Relaxed structures: Si0.875Ge0.125/Si0.40625Ge0.59375 on Si0.75Ge0.25(001)

Each layer is strained to the substrate's lattice, and an alloy is one quasirandom cell.

A superlattice of the two layers (Ge34Si62), relaxed in r2SCAN:
96
Lattice="7.7584 0 0 0 7.7584 0 0 0 33.106" pbc="T T T"
Si 3.88 3.9 0.684
Si 7.756 3.881 0.688
Si 3.884 7.738 0.706
Si 7.753 7.757 0.7
Si 1.938 3.883 2.022
Si 5.819 3.887 2.035
Si 1.936 7.754 2.037
Si 5.821 7.75 2.05
Si 1.917 1.946 3.36
Si 5.84 1.942 3.375
Si 1.937 5.812 3.387
Si 5.82 5.816 3.404
Si 0.009 1.944 4.735
Ge 3.87 1.944 4.74
Si 0.005 5.813 4.742
Si 3.873 5.813 4.748
Si 0.005 3.879 6.097
Si 3.874 3.899 6.125
Si 3.849 7.737 6.102
Si 0.029 7.757 6.073
Ge 5.826 0.017 7.443
Si 5.826 3.862 7.445
Si 1.932 3.885 7.467
Si 1.931 7.752 7.466
Si 1.916 1.941 8.803
Si 5.843 1.964 8.823
Si 1.935 5.817 8.83
Ge 5.822 5.791 8.852
Si 0.005 1.945 10.184
Ge 3.875 1.946 10.186
Si 0.029 5.814 10.208
Si 3.849 5.813 10.209
Si 0.005 0 11.535
Si 0.009 3.879 11.548
Si 3.87 3.899 11.576
Si 3.874 7.738 11.558
Si 1.931 3.883 12.914
Si 5.827 3.887 12.901
Si 1.934 7.754 12.897
Si 5.824 7.75 12.884
Si 1.915 1.933 14.233
Si 5.844 1.93 14.225
Si 1.936 5.824 14.261
Si 5.823 5.829 14.253
Si 0.001 1.911 15.594
Ge 3.88 1.933 15.602
Si 3.883 5.824 15.609
Si 7.755 5.847 15.599
Si 3.885 3.899 16.963
Ge 7.752 3.88 16.954
Si 3.863 7.738 16.984
Si 0.017 7.757 16.973
Si 1.939 7.752 18.329
Ge 5.82 0.016 18.364
Ge 1.967 3.886 18.363
Ge 5.791 3.862 18.389
Ge 1.942 1.902 19.754
Si 5.815 1.933 19.779
Ge 5.792 5.824 19.818
Ge 1.967 5.858 19.776
Ge 3.902 1.927 21.181
Ge 7.735 1.93 21.185
Ge 0.015 5.828 21.215
Si 3.865 5.831 21.207
Ge 0.029 3.872 22.638
Ge 3.852 3.9 22.597
Ge 3.881 7.737 22.626
Ge 7.755 0.006 22.669
Si 1.958 0.025 24.031
Si 1.954 3.853 24.035
Ge 5.806 3.909 24.043
Si 5.801 7.731 24.037
Si 1.976 1.935 25.396
Ge 5.784 1.906 25.425
Ge 1.971 5.822 25.399
Si 5.788 5.853 25.429
Ge 0.037 1.905 26.796
Si 3.847 1.932 26.817
Si 3.898 5.828 26.821
Ge 7.737 5.855 26.802
Si 3.883 3.876 28.147
Si 0.027 0 28.227
Si 3.853 0.004 28.177
Ge 7.755 3.88 28.2
Ge 5.806 0.029 29.576
Ge 1.982 3.89 29.578
Ge 5.776 3.85 29.6
Si 1.954 7.75 29.564
Ge 1.951 1.911 30.975
Si 5.805 1.933 31.004
Ge 5.779 5.825 31.016
Ge 1.981 5.851 31.005
Ge 3.9 1.928 32.423
Ge 7.736 1.935 32.401
Ge 0.001 5.824 32.415
Si 3.878 5.831 32.445
